Relaxed point defects in In3GaSb4 (P-43m)

Each is one defect in a periodic cell, named by the atoms that it adds and removes. Nearby atoms may have rearranged, and its site needn't be the most stable one. Unless it was free, the lattice is the bulk crystal's, which may come from another functional.

One interstitial Pd atom (Ga12In36PdSb48), loosely relaxed in r2SCAN+rVV10:
97
Lattice="6.4177 12.8353 6.4177 6.4177 6.4177 -12.8353 -6.4177 12.8353 -6.4177" pbc="T T T"
Sb 1.514 20.802 -17.728
In 3.205 19.205 -15.992
Sb 4.867 14.358 -14.373
Sb 1.518 17.685 -14.386
Sb 4.869 20.786 -14.369
Ga 6.41 12.818 -12.821
In 3.214 16.037 -12.843
Ga -0.007 19.249 -12.844
Ga 6.419 19.249 -12.823
In 3.21 22.454 -12.833
Sb 4.864 11.276 -11.28
Sb 1.546 14.373 -11.305
Sb -1.556 17.71 -11.304
Sb 4.869 17.701 -11.291
Sb 1.536 20.798 -11.301
Sb 4.861 24.121 -11.29
In 0.062 16.099 -9.658
In 6.435 9.638 -9.607
In 3.196 12.825 -9.617
In 6.419 16.037 -9.625
In 3.211 19.256 -9.638
In 6.414 22.451 -9.634
In 3.203 25.665 -9.631
In 6.408 28.856 -9.644
Sb -1.534 14.399 -8.097
Sb 4.872 7.967 -7.979
Sb 1.509 11.296 -7.967
Sb 7.98 11.303 -7.96
Sb 4.872 14.375 -7.97
Sb 7.969 17.705 -7.97
Sb 4.877 20.788 -7.975
Sb 1.541 24.123 -7.973
Sb 7.966 24.117 -7.981
Sb 4.871 27.205 -7.969
Sb 1.564 17.732 -7.95
In -3.204 16.1 -6.481
In 3.199 9.632 -6.436
Ga -0.018 12.834 -6.401
Ga 6.413 12.825 -6.417
In 3.218 16.037 -6.423
In 9.625 16.034 -6.417
Ga 6.421 19.243 -6.421
Ga 0.004 19.261 -6.409
In 3.21 22.445 -6.438
In 9.63 22.451 -6.427
Ga 6.419 25.651 -6.428
Pd -2.324 13.648 -5.603
Sb 1.551 7.957 -4.891
Sb 4.861 11.286 -4.877
Sb 1.549 14.382 -4.886
Sb 7.957 14.377 -4.88
Sb -1.551 17.723 -4.882
Sb 4.869 17.707 -4.883
Sb 11.282 17.705 -4.877
Sb 1.55 20.811 -4.874
Sb 7.96 20.803 -4.883
Sb 4.864 24.11 -4.893
Sb -1.53 11.158 -4.841
In 3.186 25.656 -3.255
In 3.213 6.417 -3.214
In 6.413 9.62 -3.214
In 3.208 12.84 -3.219
In -0.027 16.014 -3.23
In 6.41 16.033 -3.219
In 3.199 19.236 -3.219
In 9.623 19.251 -3.217
In 0.01 22.461 -3.197
In 6.407 22.45 -3.212
In 0.067 9.577 -3.136
Sb 1.513 4.884 -1.578
Sb 4.866 14.378 -1.554
Sb 1.526 17.693 -1.569
Sb 7.959 17.703 -1.562
Sb 4.867 20.775 -1.562
Sb 4.873 7.963 -1.549
Sb 1.569 11.309 -1.528
Sb -1.544 20.803 -1.542
Sb 1.562 24.126 -1.548
In 3.219 9.617 0.009
Ga 6.403 12.821 -0.012
In 3.2 16.038 -0.016
In 9.624 16.033 -0.014
Ga -0.009 19.229 -0.008
Ga 6.414 19.235 -0.006
In 3.201 22.421 -0.015
Ga -0.002 25.653 -0.006
Sb 1.542 7.964 1.54
Sb 1.549 14.383 1.543
Sb 7.944 14.378 1.515
Sb 4.861 17.699 1.536
Sb 1.53 20.781 1.528
Sb 4.873 11.285 1.552
In 3.215 6.428 3.208
In 3.207 12.832 3.204
In 6.403 16.02 3.197
In 3.205 19.247 3.197
Sb 4.867 14.366 4.866

One interstitial Pd atom (Ga12In36PdSb48, charge +1, atomic moments summing to 0.6 μB), relaxed in r2SCAN+rVV10:
97
Lattice="6.4177 12.8353 6.4177 6.4177 6.4177 -12.8353 -6.4177 12.8353 -6.4177" pbc="T T T"
Sb 1.521 20.773 -17.721
In 3.209 19.214 -15.975
Sb 4.866 14.357 -14.375
Sb 1.521 17.665 -14.379
Sb 4.879 20.79 -14.366
Ga 6.41 12.823 -12.817
In 3.22 16.033 -12.832
Ga -0.001 19.256 -12.85
Ga 6.423 19.252 -12.818
In 3.216 22.452 -12.827
Sb 4.863 11.277 -11.281
Sb 1.544 14.368 -11.286
Sb -1.554 17.714 -11.31
Sb 4.871 17.7 -11.292
Sb 1.539 20.792 -11.3
Sb 4.864 24.121 -11.287
Sb 7.946 27.189 -11.301
In 0.07 16.131 -9.659
In 6.403 28.861 -9.654
In 6.448 9.659 -9.611
In 3.197 12.823 -9.609
In 6.419 16.039 -9.626
In 3.216 19.258 -9.639
In -0.001 22.455 -9.635
In 6.419 22.459 -9.628
In 3.205 25.668 -9.629
Sb -1.526 14.386 -8.105
Sb 4.885 7.966 -7.995
Sb 1.513 11.279 -7.957
Sb 7.991 11.302 -7.956
Sb 4.877 14.368 -7.975
Sb 7.964 17.704 -7.971
Sb 4.88 20.788 -7.976
Sb 1.54 24.119 -7.976
Sb 7.971 24.121 -7.969
Sb 4.873 27.209 -7.97
Sb 1.575 17.73 -7.939
In -3.187 16.103 -6.463
In 3.213 9.626 -6.434
Ga 6.416 12.826 -6.417
Ga 0.003 12.857 -6.413
In 3.234 16.034 -6.42
In 9.619 16.029 -6.426
Ga 6.423 19.246 -6.419
Ga 0.009 19.27 -6.411
In 3.214 22.448 -6.443
In 9.632 22.451 -6.424
Ga 6.42 25.66 -6.424
In 3.21 28.87 -6.43
Pd -2.361 13.596 -5.646
Sb 1.558 7.951 -4.887
Sb 4.869 11.281 -4.882
Sb 1.558 14.385 -4.883
Sb 7.959 14.375 -4.879
Sb -1.54 17.727 -4.879
Sb 4.879 17.705 -4.878
Sb 11.27 17.699 -4.884
Sb 1.554 20.808 -4.876
Sb 7.959 20.805 -4.879
Sb 4.867 24.11 -4.899
Sb -1.537 11.153 -4.845
In 3.184 25.651 -3.259
In 3.214 6.413 -3.208
In 3.219 12.838 -3.221
In -0.019 16.024 -3.229
In 6.419 16.036 -3.212
In 3.202 19.235 -3.221
In 9.622 19.255 -3.218
In 0.009 22.458 -3.205
In 6.399 22.454 -3.214
In 0.078 9.585 -3.133
Sb 1.518 4.868 -1.566
Sb 4.874 7.959 -1.553
Sb 4.872 14.377 -1.556
Sb 1.53 17.692 -1.569
Sb 7.967 17.707 -1.556
Sb 4.87 20.771 -1.562
Sb 1.572 11.312 -1.528
Sb -1.54 20.797 -1.549
Sb 1.561 24.121 -1.547
In 3.222 9.617 0.005
Ga 6.407 12.818 -0.012
In 3.205 16.041 -0.017
Ga -0.008 19.227 -0.01
Ga 6.417 19.236 0
In 3.194 22.415 -0.016
Ga -0.009 25.646 -0.01
Sb 1.542 7.964 1.538
Sb 4.874 11.282 1.549
Sb 1.551 14.388 1.545
Sb 7.946 14.378 1.514
Sb 4.867 17.698 1.538
In 3.214 6.433 3.204
In 3.205 12.829 3.202
In 6.406 16.018 3.198
In 3.209 19.245 3.198
Sb 4.867 14.364 4.864
